Relaxed crystal structures

PbMoO5 (C2/c), relaxed in r2SCAN+U:
{"group": "C2/c", "cell": {"a": 7.385, "b": 9.65, "c": 7.454, "beta": 112.69}, "sites": [["Pb", "4b", 0, 0.5, 0], ["Mo", "4e", 0, 0.175, 0.25], ["O", "8f", 0.189, 0.0718, 0.417], ["O", "8f", 0.097, 0.2865, 0.1227], ["O", "4e", 0, 0.5855, 0.25]]}

PbO2 (P42/mnm), relaxed in r2SCAN+U:
{"group": "P4_2/mnm", "cell": {"a": 4.984, "c": 3.406}, "sites": [["Pb", "2a", 0, 0, 0], ["O", "4f", 0.3073, 0.3073, 0]]}

Au4MoO5 (I-4), relaxed in r2SCAN+U:
{"group": "I-4", "cell": {"a": 9.168, "c": 4.475}, "sites": [["Au", "8g", 0.0304, 0.3234, 0.4768], ["Mo", "2a", 0, 0, 0], ["O", "8g", 0.0597, 0.1473, 0.2244], ["O", "2d", 0, 0.5, 0.75]]}

Ag2MoO5 (C2/c), relaxed in r2SCAN+U:
{"group": "C2/c", "cell": {"a": 6.803, "b": 9.452, "c": 7.272, "beta": 107.39}, "sites": [["Ag", "4b", 0, 0.5, 0], ["Ag", "4e", 0, 0.8235, 0.25], ["Mo", "4e", 0, 0.1995, 0.25], ["O", "8f", 0.1482, 0.092, 0.4351], ["O", "8f", 0.1589, 0.3131, 0.1531], ["O", "4e", 0, 0.5943, 0.25]]}

Ag2MoO5 (P-1), relaxed in r2SCAN+U:
{"group": "P-1", "cell": {"a": 5.606, "b": 6.097, "c": 7.486, "alpha": 98.59, "beta": 101.3, "gamma": 111.22}, "sites": [["Ag", "1e", 0.5, 0.5, 0], ["Ag", "1h", 0.5, 0.5, 0.5], ["Ag", "2i", 0.1544, 0.7525, 0.2213], ["Mo", "2i", 0.8428, 0.1794, 0.2739], ["O", "2i", 0.814, 0.3775, 0.121], ["O", "2i", 0.5397, 0.0819, 0.3316], ["O", "2i", 0.1025, 0.3102, 0.4912], ["O", "2i", 0.8724, 0.9263, 0.1499], ["O", "2i", 0.3649, 0.5275, 0.2374]]}

Ag2MoO5 (P-1), relaxed in r2SCAN+U:
{"group": "P-1", "cell": {"a": 5.306, "b": 6.609, "c": 7.295, "alpha": 94.04, "beta": 97.54, "gamma": 114.61}, "sites": [["Ag", "1e", 0.5, 0.5, 0], ["Ag", "1h", 0.5, 0.5, 0.5], ["Ag", "2i", 0.1391, 0.8293, 0.3], ["Mo", "2i", 0.8261, 0.2495, 0.2197], ["O", "2i", 0.6773, 0.2776, 0.9866], ["O", "2i", 0.5705, 0.1241, 0.3573], ["O", "2i", 0.2976, 0.44, 0.7297], ["O", "2i", 0.9677, 0.0607, 0.1778], ["O", "2i", 0.1472, 0.4893, 0.3435]]}

Ag2MoO5 (P-1), relaxed in r2SCANh:
{"group": "P-1", "cell": {"a": 5.291, "b": 6.71, "c": 7.13, "alpha": 94.19, "beta": 98.05, "gamma": 112.97}, "sites": [["Ag", "1e", 0.5, 0.5, 0], ["Ag", "1h", 0.5, 0.5, 0.5], ["Ag", "2i", 0.1471, 0.8281, 0.3027], ["Mo", "2i", 0.8232, 0.2462, 0.2211], ["O", "2i", 0.672, 0.2795, 0.9834], ["O", "2i", 0.5765, 0.1374, 0.3653], ["O", "2i", 0.3014, 0.4427, 0.7276], ["O", "2i", 0.9476, 0.0499, 0.1765], ["O", "2i", 0.1445, 0.4736, 0.3394]]}

Ag6Mo2O9 (R-3m), relaxed in r2SCAN+U:
{"group": "R-3m", "cell": {"a": 7.072, "c": 17.852}, "sites": [["Ag", "18h", 0.1496, 0.8504, 0.0777], ["Mo", "6c", 0, 0, 0.2496], ["O", "3a", 0, 0, 0], ["O", "6c", 0, 0, 0.3488], ["O", "18h", 0.137, 0.863, 0.2163]]}

Ag6Mo2O9 (R-3m), relaxed in r2SCAN:
{"group": "R-3m", "cell": {"a": 7.354, "c": 16.47}, "sites": [["Ag", "18h", 0.1563, 0.8437, 0.07], ["Mo", "6c", 0, 0, 0.2515], ["O", "3a", 0, 0, 0], ["O", "6c", 0, 0, 0.3607], ["O", "18h", 0.131, 0.869, 0.2155]]}

Ag6Mo2O9 (R-3m), relaxed in r2SCAN+U:
{"group": "R-3m", "cell": {"a": 7.353, "c": 16.5}, "sites": [["Ag", "18h", 0.1563, 0.8437, 0.07], ["Mo", "6c", 0, 0, 0.2513], ["O", "3a", 0, 0, 0], ["O", "6c", 0, 0, 0.3604], ["O", "18h", 0.131, 0.869, 0.2154]]}

Ag12Mo4O17 (P2/m), relaxed in r2SCAN:
{"group": "P2/m", "cell": {"a": 7.009, "b": 7.039, "c": 9.977, "beta": 92.3}, "sites": [["Ag", "2m", 0.0256, 0, 0.7698], ["Ag", "2n", 0.4891, 0.5, 0.2985], ["Ag", "4o", 0.2287, 0.23, 0.9881], ["Ag", "4o", 0.2951, 0.2954, 0.4987], ["Mo", "2m", 0.4904, 0, 0.2558], ["Mo", "2n", 0.0112, 0.5, 0.7445], ["O", "1a", 0, 0, 0], ["O", "2m", 0.2847, 0, 0.3527], ["O", "2m", 0.3029, 0, 0.6341], ["O", "2n", 0.1885, 0.5, 0.152], ["O", "2n", 0.2277, 0.5, 0.8449], ["O", "4o", 0.0055, 0.2951, 0.6408], ["O", "4o", 0.4884, 0.207, 0.1539]]}

Ag12Mo4O17 (P2/m), relaxed in r2SCAN+U:
{"group": "P2/m", "cell": {"a": 7.013, "b": 7.041, "c": 9.982, "beta": 92.24}, "sites": [["Ag", "2m", 0.025, 0, 0.7698], ["Ag", "2n", 0.4894, 0.5, 0.2985], ["Ag", "4o", 0.2289, 0.23, 0.9884], ["Ag", "4o", 0.2951, 0.2954, 0.4987], ["Mo", "2m", 0.4905, 0, 0.2558], ["Mo", "2n", 0.0108, 0.5, 0.7445], ["O", "1a", 0, 0, 0], ["O", "2m", 0.2849, 0, 0.3528], ["O", "2m", 0.3029, 0, 0.6344], ["O", "2n", 0.1889, 0.5, 0.1521], ["O", "2n", 0.2271, 0.5, 0.8448], ["O", "4o", 0.0053, 0.2952, 0.6409], ["O", "4o", 0.4885, 0.207, 0.1539]]}

Ag12Mo4O17 (R-3m), relaxed in r2SCAN+U:
{"group": "R-3m", "cell": {"a": 6.979, "c": 35.047}, "sites": [["Ag", "18h", 0.1367, 0.8633, 0.4667], ["Ag", "18h", 0.1487, 0.8513, 0.9593], ["Mo", "6c", 0, 0, 0.1274], ["Mo", "6c", 0, 0, 0.3779], ["O", "3a", 0, 0, 0], ["O", "6c", 0, 0, 0.1779], ["O", "6c", 0, 0, 0.3274], ["O", "18h", 0.1384, 0.8616, 0.3952], ["O", "18h", 0.1389, 0.8611, 0.8892]]}

Ag12Mo4O17 (P-4), relaxed in r2SCAN+U:
{"group": "P-4", "cell": {"a": 7.072, "c": 10.088}, "sites": [["Ag", "4h", 0.2285, 0.1813, 0.0462], ["Ag", "1b", 0, 0, 0.5], ["Ag", "1c", 0.5, 0.5, 0], ["Ag", "4h", 0.2984, 0.2995, 0.5004], ["Ag", "2f", 0.5, 0.5, 0.3032], ["Mo", "2g", 0, 0.5, 0.254], ["Mo", "2g", 0, 0.5, 0.7393], ["O", "1a", 0, 0, 0], ["O", "4h", 0.208, 0.4986, 0.1538], ["O", "4h", -0.0003, 0.2991, 0.3581], ["O", "4h", 0.2099, 0.4966, 0.8387], ["O", "4h", -0.0014, 0.2992, 0.6356]]}
